Relaxed point defects in Sr3Ga2O6 (R3c)

Each is one defect in a periodic cell, named by the atoms that it adds and removes. Nearby atoms may have rearranged, and its site needn't be the most stable one. Unless it was free, the lattice is the bulk crystal's, which may come from another functional.

Ga in place of one O atom (Ga13O35Sr18, charge +3), loosely relaxed in r2SCAN:
66
Lattice="-5.7125 -9.8943 0 -11.425 0 0 -5.7125 -3.2981 -9.3727" pbc="T T T"
Sr -11.483 -13.142 -9.235
Ga -14.112 -8.014 -9.189
Ga -8.94 -8.155 -9.087
O -9.324 -3.885 -8.957
O -15.719 -8.825 -8.918
O -18.759 -9.021 -8.766
O -14.213 -6.153 -8.715
O -10.111 -9.459 -8.47
Ga -12.193 -5.541 -8.495
O -17.27 -11.827 -8.446
Sr -14.22 -11.198 -8.371
Sr -17.538 -6.743 -8.448
Sr -19.895 -11.546 -8.279
O -13.144 -8.855 -7.828
O -8.669 -6.816 -7.824
O -6.989 -4.591 -7.579
O -11.899 -11.396 -7.459
Ga -8.78 -4.967 -7.466
O -15.382 -3.846 -7.53
Ga -11.545 -9.614 -7.28
Sr -17.076 -9.708 -7.132
Ga -14.894 -5.507 -7.043
O -16.379 -6.947 -6.278
O -15.208 -10.857 -6.101
O -19.046 -10.842 -6.068
Sr -8.725 -8.551 -5.968
Sr -11.237 -2.875 -5.967
O -9.735 -4.78 -5.91
Sr -5.765 -3.3 -5.854
O -13.658 -5.857 -5.787
O -11.141 -8.783 -5.646
Sr -14.219 -8.294 -5.646
Sr -11.475 -6.34 -4.934
Ga -5.817 -6.763 -4.557
Ga -14.402 -11.326 -4.541
Ga -14.008 -1.652 -4.527
O -7.203 -2.369 -4.074
O -4.179 -2.423 -4.056
O -7.635 -7.363 -4.043
O -5.815 -5.045 -3.974
O -12.842 -2.988 -3.883
Sr -8.482 -4.71 -3.719
Sr -11.365 -10.079 -3.579
O -13.939 -9.774 -3.606
Sr -14.512 -5.009 -3.641
O -9.905 -2.427 -3.573
O -8.545 -10.097 -3.376
O -15.926 -7.426 -3.438
O -13.12 -7.156 -3.052
O -10.908 -4.976 -2.932
Ga -11.357 -3.209 -2.752
Ga -14.498 -8.286 -2.612
Ga -8.303 -8.489 -2.544
Sr -5.759 -3.265 -2.333
O -10.131 -8.587 -1.764
Sr -2.658 -1.888 -1.494
Sr -8.821 -1.427 -1.459
Sr -5.685 -6.502 -1.351
O -7.483 -4.681 -1.386
O -3.689 -4.224 -1.359
Sr -11.541 -6.56 -1.232
O -11.628 -2.249 -1.189
O -7.229 -8.3 -1.104
O -15.116 -8.942 -1.028
O -6.28 -1.142 -0.938
Ga -10.836 -9.68 -0.302

Ga in place of one O atom (Ga13O35Sr18, charge +5), loosely relaxed in r2SCAN:
66
Lattice="-5.7125 -9.8943 0 -11.425 0 0 -5.7125 -3.2981 -9.3727" pbc="T T T"
Ga -8.826 -8.273 -9.11
Ga -14.075 -8.039 -9.139
Ga -11.386 -3.564 -9.122
Sr -5.684 -3.317 -8.789
O -17.114 -11.688 -8.717
O -18.649 -9.061 -8.736
O -15.589 -8.997 -8.664
O -14.65 -6.321 -8.58
O -9.568 -4.058 -8.632
O -10.006 -9.596 -8.463
Sr -17.161 -6.99 -8.499
Sr -19.731 -11.632 -8.328
Sr -14.368 -11.302 -8.327
O -12.978 -8.97 -7.965
O -8.455 -6.77 -7.934
O -12.668 -4.065 -7.87
Ga -9.414 -5.363 -7.387
O -11.994 -11.468 -7.317
Ga -14.098 -5.078 -7.25
Ga -11.447 -9.691 -7.22
O -15.428 -3.8 -7.242
Sr -17.122 -9.945 -6.968
O -15.361 -11.409 -6.13
O -19.164 -10.993 -6.074
Sr -14.463 -8.148 -6.103
O -16.982 -7.611 -6.139
Sr -8.502 -8.49 -5.985
Sr -11.5 -3.207 -5.914
O -10.931 -8.824 -5.68
O -13.565 -5.926 -5.701
O -9.942 -5.172 -5.716
Sr -5.509 -2.94 -5.479
Sr -11.506 -6.684 -4.585
Ga -14.637 -11.287 -4.483
Ga -5.829 -6.772 -4.537
Ga -13.898 -1.599 -4.394
O -14.034 -9.573 -4.102
O -5.698 -4.973 -4.142
O -7.577 -7.217 -3.978
O -12.961 -3.12 -3.792
O -7.64 -2.479 -3.746
O -4.157 -1.886 -3.711
Sr -8.483 -4.881 -3.627
Sr -14.492 -5.206 -3.52
Sr -11.531 -9.818 -3.443
O -7.439 -10.118 -3.312
O -10.464 -1.553 -3.303
O -16.029 -7.343 -3.238
Ga -14.62 -8.426 -2.761
Ga -8.137 -8.439 -2.688
O -13.154 -7.331 -2.675
O -9.911 -8.173 -2.556
Ga -11.501 -3.022 -2.637
O -10.752 -4.638 -2.535
Ga -17.213 -10.126 -2.287
Sr -5.771 -3.302 -2.269
O -15.551 -9.438 -1.401
O -7.518 -4.684 -1.367
Sr -3.005 -1.82 -1.366
O -3.752 -4.279 -1.291
Sr -8.516 -1.765 -1.322
O -6.092 -1.095 -1.301
O -6.935 -8.716 -1.242
Sr -11.335 -6.665 -1.129
Sr -5.759 -6.493 -1.147
O -11.9 -1.86 -1.134

Ga in place of one O atom (Ga13O35Sr18, charge -1), loosely relaxed in r2SCAN:
66
Lattice="-5.7125 -9.8943 0 -11.425 0 0 -5.7125 -3.2981 -9.3727" pbc="T T T"
Sr -5.802 -3.285 -9.334
Ga -14.138 -8.064 -9.159
Ga -8.867 -8.132 -9.128
Ga -11.186 -3.858 -9.096
O -18.711 -9.061 -8.888
O -9.156 -3.806 -8.876
O -15.638 -9.088 -8.808
O -17.267 -11.949 -8.557
O -10.078 -9.472 -8.648
O -14.705 -6.409 -8.533
Sr -19.931 -11.509 -8.391
Sr -14.238 -11.333 -8.275
Sr -17.282 -6.713 -8.299
O -13.1 -9.038 -7.941
O -8.444 -6.812 -7.884
Ga -11.539 -5.99 -7.903
O -15.149 -3.808 -7.668
O -11.741 -11.446 -7.563
Ga -8.652 -4.988 -7.47
Ga -11.437 -9.633 -7.359
O -6.858 -4.588 -7.417
Sr -17.213 -9.924 -7.169
Ga -13.874 -5.151 -7.231
O -19.227 -10.792 -6.119
Sr -11.348 -3.104 -6.074
O -15.38 -11.134 -6.034
Sr -14.566 -8.254 -6.021
O -17.067 -7.755 -6.039
O -9.782 -4.983 -5.968
Sr -8.55 -8.336 -5.901
Sr -5.495 -3.312 -5.896
O -10.943 -8.849 -5.781
O -14.047 -6.016 -5.565
Sr -11.573 -6.579 -4.685
Ga -19.678 -11.445 -4.486
Ga -14.452 -11.317 -4.458
Ga -5.823 -6.816 -4.474
O -7.222 -2.424 -4.264
O -13.937 -9.584 -3.977
O -5.675 -5.036 -4.039
O -12.74 -2.878 -3.976
O -4.126 -2.325 -3.973
O -7.603 -7.113 -3.942
Sr -11.318 -9.965 -3.672
Sr -8.559 -4.698 -3.728
Sr -14.499 -5.049 -3.508
O -8.328 -10.032 -3.28
O -16.019 -7.386 -3.201
O -9.746 -2.293 -3.142
O -10.128 -7.852 -2.954
O -10.997 -4.859 -2.899
O -13.199 -7.121 -2.787
Ga -14.534 -8.365 -2.672
Ga -8.367 -8.279 -2.666
Ga -11.373 -3.077 -2.679
Sr -5.789 -3.208 -2.385
Sr -2.848 -1.826 -1.455
O -6.073 -0.921 -1.484
O -7.596 -4.56 -1.409
Sr -5.845 -6.401 -1.288
O -3.747 -4.164 -1.348
Sr -11.41 -6.688 -1.226
O -15.078 -9.167 -1.112
O -7.414 -8.22 -1.103
O -11.885 -2.262 -1.105
Sr -8.518 -1.541 -1.068

Ga in place of one O atom (Ga13O35Sr18, charge +2, atomic moments summing to 0.7 μB), loosely relaxed in r2SCAN:
66
Lattice="-5.7125 -9.8943 0 -11.425 0 0 -5.7125 -3.2981 -9.3727" pbc="T T T"
Ga -8.811 -8.173 -9.196
Ga -14.127 -8.033 -9.221
Ga -11.538 -3.886 -9.03
O -18.659 -9.04 -8.794
O -14.785 -6.319 -8.76
O -10.09 -9.433 -8.667
O -15.366 -9.26 -8.701
O -9.704 -4.059 -8.696
O -17.495 -12.081 -8.339
Sr -14.304 -11.617 -8.328
Sr -19.939 -11.446 -8.299
Sr -17.368 -6.611 -8.311
O -12.762 -8.228 -7.859
O -8.534 -6.817 -7.931
O -7.119 -4.375 -7.67
O -11.957 -11.246 -7.558
Ga -11.881 -6.475 -7.592
Ga -14.057 -5.012 -7.6
O -15.296 -3.716 -7.539
Ga -8.811 -5.063 -7.377
Ga -11.428 -9.528 -7.349
Sr -17.146 -9.911 -7.102
O -15.25 -11.078 -6.136
O -16.94 -7.665 -6.126
O -13.302 -5.936 -6.108
O -19.17 -10.761 -6.018
Sr -8.525 -8.368 -5.947
Sr -14.487 -8.242 -5.925
Sr -5.742 -3.211 -5.904
Sr -11.226 -3.065 -5.852
O -10.952 -8.723 -5.764
O -9.74 -5.045 -5.79
Ga -14.414 -11.289 -4.543
Ga -5.831 -6.839 -4.523
Sr -11.318 -6.563 -4.425
Ga -14.001 -1.608 -4.444
O -5.744 -5.042 -4.171
O -7.247 -2.392 -4.083
O -4.191 -2.408 -4.123
O -13.9 -9.602 -3.912
O -7.562 -7.252 -3.931
O -12.815 -2.994 -3.922
Sr -14.482 -4.989 -3.711
Sr -8.487 -4.725 -3.666
Sr -11.256 -10.013 -3.601
O -9.919 -2.353 -3.495
O -15.87 -7.306 -3.369
O -8.49 -10.162 -3.172
O -13.147 -7.025 -2.864
O -10.111 -7.912 -2.763
Ga -14.452 -8.293 -2.669
O -10.884 -4.847 -2.673
Ga -11.413 -3.101 -2.655
Ga -8.349 -8.39 -2.641
Sr -5.701 -3.284 -2.4
Sr -8.613 -1.557 -1.495
Sr -5.791 -6.529 -1.373
O -7.491 -4.652 -1.406
O -3.61 -4.195 -1.437
O -6.165 -1.089 -1.373
Sr -2.791 -1.808 -1.266
O -15.006 -9.09 -1.112
O -7.364 -8.374 -1.093
Sr -11.399 -6.653 -1.138
O -11.782 -2.157 -1.124
Sr -5.688 -9.828 -0.007

Ga in place of one O atom (Ga13O35Sr18, charge +4, atomic moments summing to 0.5 μB), loosely relaxed in r2SCAN:
66
Lattice="-5.7125 -9.8943 0 -11.425 0 0 -5.7125 -3.2981 -9.3727" pbc="T T T"
Ga -8.826 -8.229 -9.113
Ga -14.105 -8.036 -9.135
Ga -11.377 -3.582 -9.106
O -18.662 -9.069 -8.76
O -17.147 -11.691 -8.704
O -15.614 -8.998 -8.672
Sr -5.762 -3.368 -8.735
O -14.68 -6.32 -8.568
O -9.567 -3.983 -8.639
Sr -17.209 -6.967 -8.452
O -10.015 -9.544 -8.45
Sr -19.774 -11.633 -8.301
Sr -14.395 -11.336 -8.337
O -12.99 -8.97 -7.985
O -8.405 -6.721 -8.021
O -12.744 -4.024 -7.907
O -11.978 -11.444 -7.323
Ga -8.831 -5.065 -7.281
Ga -11.455 -9.669 -7.218
Ga -14.126 -5.071 -7.247
O -15.467 -3.81 -7.211
Sr -17.161 -9.95 -6.964
O -15.376 -11.394 -6.129
O -19.243 -10.893 -6.068
Sr -14.443 -8.167 -6.094
O -16.948 -7.63 -6.109
Sr -8.57 -8.391 -6.038
Sr -11.428 -3.291 -5.983
O -9.842 -5.192 -5.761
O -10.98 -8.799 -5.669
O -13.565 -5.929 -5.713
Sr -5.595 -2.979 -5.482
Sr -11.473 -6.615 -4.631
Ga -14.646 -11.303 -4.481
Ga -5.82 -6.795 -4.512
Ga -13.923 -1.596 -4.405
O -14.047 -9.592 -4.093
O -5.696 -5.001 -4.09
O -7.569 -7.256 -3.973
O -12.955 -3.127 -3.881
O -7.645 -2.497 -3.756
O -4.18 -1.903 -3.717
Sr -8.472 -4.903 -3.649
Sr -14.49 -5.211 -3.529
Sr -11.527 -9.795 -3.432
O -7.445 -10.175 -3.257
O -10.454 -1.586 -3.291
O -16.015 -7.345 -3.206
Ga -8.118 -8.478 -2.676
Ga -14.618 -8.447 -2.743
O -13.136 -7.366 -2.696
O -10.822 -4.704 -2.678
Ga -11.523 -3.055 -2.687
O -9.887 -8.194 -2.511
Ga -17.206 -10.169 -2.253
Sr -5.769 -3.293 -2.268
O -15.547 -9.475 -1.392
O -7.55 -4.646 -1.364
O -3.765 -4.31 -1.325
Sr -8.508 -1.772 -1.302
Sr -3.021 -1.848 -1.293
O -6.106 -1.092 -1.3
O -6.905 -8.726 -1.233
O -11.898 -1.92 -1.151
Sr -11.348 -6.672 -1.128
Sr -5.766 -6.475 -1.129

Ga in place of one O atom (Ga13O35Sr18, charge -2, atomic moments summing to 0.4 μB), loosely relaxed in r2SCAN:
66
Lattice="-5.7125 -9.8943 0 -11.425 0 0 -5.7125 -3.2981 -9.3727" pbc="T T T"
Sr -5.775 -3.309 -9.309
Ga -8.89 -8.131 -9.12
Ga -14.139 -8.047 -9.123
Ga -11.197 -3.848 -9.098
O -18.723 -9.063 -8.897
O -15.621 -9.156 -8.82
O -9.15 -3.79 -8.837
O -10.098 -9.486 -8.676
O -17.284 -11.927 -8.557
O -14.92 -6.458 -8.542
Sr -19.935 -11.514 -8.381
Sr -14.234 -11.331 -8.256
Sr -17.358 -6.757 -8.336
Ga -11.697 -5.984 -8.082
O -13.134 -9.058 -7.884
O -8.479 -6.824 -7.86
O -15.197 -3.796 -7.692
O -11.731 -11.444 -7.527
Ga -11.443 -9.619 -7.365
Ga -8.667 -4.991 -7.433
O -6.846 -4.613 -7.447
Ga -13.93 -5.184 -7.331
Sr -17.213 -9.944 -7.162
O -19.271 -10.749 -6.119
Sr -11.283 -3.216 -6.114
O -15.392 -11.165 -6.017
Sr -14.592 -8.213 -6.02
O -17.094 -7.75 -6.032
Sr -8.535 -8.306 -5.868
Sr -5.515 -3.334 -5.877
O -10.92 -8.819 -5.804
O -9.554 -4.879 -5.807
O -14.059 -5.962 -5.604
Sr -11.529 -6.541 -4.762
Ga -19.664 -11.45 -4.488
Ga -5.812 -6.801 -4.467
Ga -14.459 -11.331 -4.441
O -7.195 -2.387 -4.215
O -13.951 -9.578 -4.012
O -5.673 -5.024 -4.001
O -12.703 -2.88 -4.035
O -4.113 -2.336 -3.967
O -7.569 -7.121 -3.895
Sr -11.339 -9.985 -3.737
Sr -8.527 -4.698 -3.652
Sr -14.47 -5.026 -3.519
O -8.279 -10.048 -3.266
O -15.987 -7.374 -3.216
O -9.732 -2.281 -3.093
O -10.109 -7.858 -2.996
O -13.171 -7.123 -2.85
O -11.017 -4.857 -2.894
Ga -14.506 -8.365 -2.686
Ga -8.361 -8.298 -2.651
Ga -11.377 -3.068 -2.688
Sr -5.79 -3.187 -2.284
O -5.994 -0.812 -1.539
O -7.615 -4.638 -1.393
O -3.705 -4.162 -1.361
Sr -2.886 -1.791 -1.425
Sr -5.856 -6.416 -1.306
Sr -11.405 -6.719 -1.244
O -15.039 -9.165 -1.123
O -7.409 -8.244 -1.085
O -11.937 -2.258 -1.129
Sr -8.449 -1.551 -1.021

Ga in place of one Sr atom (Ga13O36Sr17, charge +1), loosely relaxed in r2SCAN:
66
Lattice="-5.7125 -9.8943 0 -11.425 0 0 -5.7125 -3.2981 -9.3727" pbc="T T T"
Ga -8.973 -8.174 -9.195
Ga -14.007 -7.929 -9.193
Ga -11.285 -3.695 -9.192
O -17.18 -11.762 -8.889
O -15.5 -8.998 -8.886
O -18.726 -8.932 -8.882
O -10.06 -9.587 -8.652
O -14.687 -6.28 -8.66
O -9.516 -3.929 -8.655
Sr -19.819 -11.658 -8.366
Sr -14.269 -11.338 -8.369
Sr -17.317 -6.692 -8.363
O -12.952 -8.807 -7.956
O -8.743 -6.82 -7.958
O -12.566 -4.169 -7.947
O -11.918 -11.446 -7.495
O -6.977 -4.603 -7.499
O -15.375 -3.747 -7.502
Ga -11.425 -9.69 -7.351
Ga -8.744 -5.057 -7.351
Ga -14.099 -5.049 -7.352
Sr -17.135 -9.898 -7.2
O -15.274 -11.197 -6.054
O -16.937 -7.639 -6.051
O -19.192 -10.856 -6.047
Sr -8.544 -8.391 -5.972
Sr -14.415 -8.198 -5.965
Sr -11.311 -3.206 -5.964
Sr -5.709 -3.304 -5.89
O -10.924 -8.892 -5.771
O -13.66 -5.888 -5.775
O -9.688 -5.019 -5.774
Sr -11.422 -6.598 -4.688
Ga -14.42 -11.354 -4.429
Ga -5.809 -6.823 -4.425
Ga -14.042 -1.625 -4.422
O -13.865 -9.647 -3.959
O -7.567 -7.196 -3.964
O -12.842 -2.96 -3.957
O -5.744 -4.966 -3.835
O -4.259 -2.496 -3.837
O -7.137 -2.447 -3.838
Sr -11.254 -9.981 -3.575
Sr -14.439 -5.055 -3.582
Sr -8.577 -4.765 -3.579
O -8.535 -10.129 -3.218
O -15.923 -7.338 -3.228
O -9.816 -2.333 -3.234
O -10.096 -7.833 -2.905
O -13.156 -7.132 -2.904
O -11.017 -4.831 -2.904
Ga -14.47 -8.386 -2.668
Ga -8.353 -8.345 -2.666
Ga -11.447 -3.065 -2.667
Ga -5.716 -3.303 -2.627
O -7.31 -4.244 -1.427
O -4.085 -4.222 -1.427
O -5.731 -1.445 -1.424
Sr -11.422 -6.6 -1.251
Sr -5.808 -6.311 -1.318
Sr -3.055 -1.887 -1.318
Sr -8.272 -1.709 -1.327
O -14.898 -9.278 -1.129
O -7.366 -8.263 -1.129
O -12.005 -2.252 -1.126
Sr -17.137 -9.896 -0.009

Ga in place of one Sr atom (Ga13O36Sr17, charge -1), loosely relaxed in r2SCAN:
66
Lattice="-5.7125 -9.8943 0 -11.425 0 0 -5.7125 -3.2981 -9.3727" pbc="T T T"
Ga -14.014 -8.122 -9.162
Ga -8.812 -8.072 -9.163
Ga -11.453 -3.593 -9.163
O -17.129 -11.685 -8.767
O -18.695 -9.007 -8.772
O -15.596 -8.984 -8.769
Ga -5.715 -3.292 -8.799
O -10.068 -9.386 -8.66
O -14.518 -6.378 -8.655
O -9.689 -4.023 -8.652
Sr -19.87 -11.575 -8.287
Sr -14.311 -11.423 -8.282
Sr -17.224 -6.687 -8.279
O -13.067 -8.996 -7.789
O -8.533 -6.82 -7.784
O -12.677 -3.977 -7.785
O -7.071 -4.389 -7.651
O -15.517 -3.932 -7.655
O -11.685 -11.473 -7.639
Ga -11.395 -9.638 -7.361
Ga -14.073 -5.098 -7.361
Ga -8.806 -5.05 -7.358
Sr -17.137 -9.891 -7.151
O -15.299 -11.09 -6.045
O -19.09 -10.886 -6.045
Sr -8.489 -8.48 -5.968
Sr -14.524 -8.194 -5.968
O -17.021 -7.705 -6.045
Sr -11.262 -3.109 -5.969
O -10.886 -8.919 -5.765
O -13.709 -5.898 -5.765
O -9.682 -4.963 -5.762
Sr -5.71 -3.306 -5.801
Sr -11.428 -6.594 -4.697
Ga -14.41 -11.281 -4.448
Ga -5.875 -6.842 -4.448
Ga -13.986 -1.666 -4.448
O -5.776 -5.046 -4.134
O -4.166 -2.481 -4.145
O -7.188 -2.369 -4.143
O -13.88 -9.537 -3.969
O -7.651 -7.253 -3.966
O -12.742 -2.998 -3.966
Sr -11.32 -10.118 -3.611
Sr -14.528 -4.926 -3.612
Sr -8.427 -4.742 -3.61
O -8.493 -10.137 -3.287
O -15.959 -7.374 -3.29
O -9.822 -2.292 -3.292
O -10.31 -7.952 -2.953
O -13.161 -6.883 -2.948
O -10.806 -4.953 -2.943
Ga -8.56 -8.349 -2.726
Ga -14.376 -8.206 -2.726
Ga -11.34 -3.238 -2.726
Sr -5.713 -3.298 -2.185
O -7.35 -4.916 -1.333
O -3.488 -3.9 -1.334
O -6.294 -1.071 -1.335
Sr -11.427 -6.603 -1.219
O -14.818 -8.826 -1.094
O -7.801 -8.417 -1.094
Sr -5.734 -7.165 -1.13
O -11.649 -2.538 -1.094
Sr -2.346 -1.373 -1.122
Sr -9.063 -1.346 -1.121
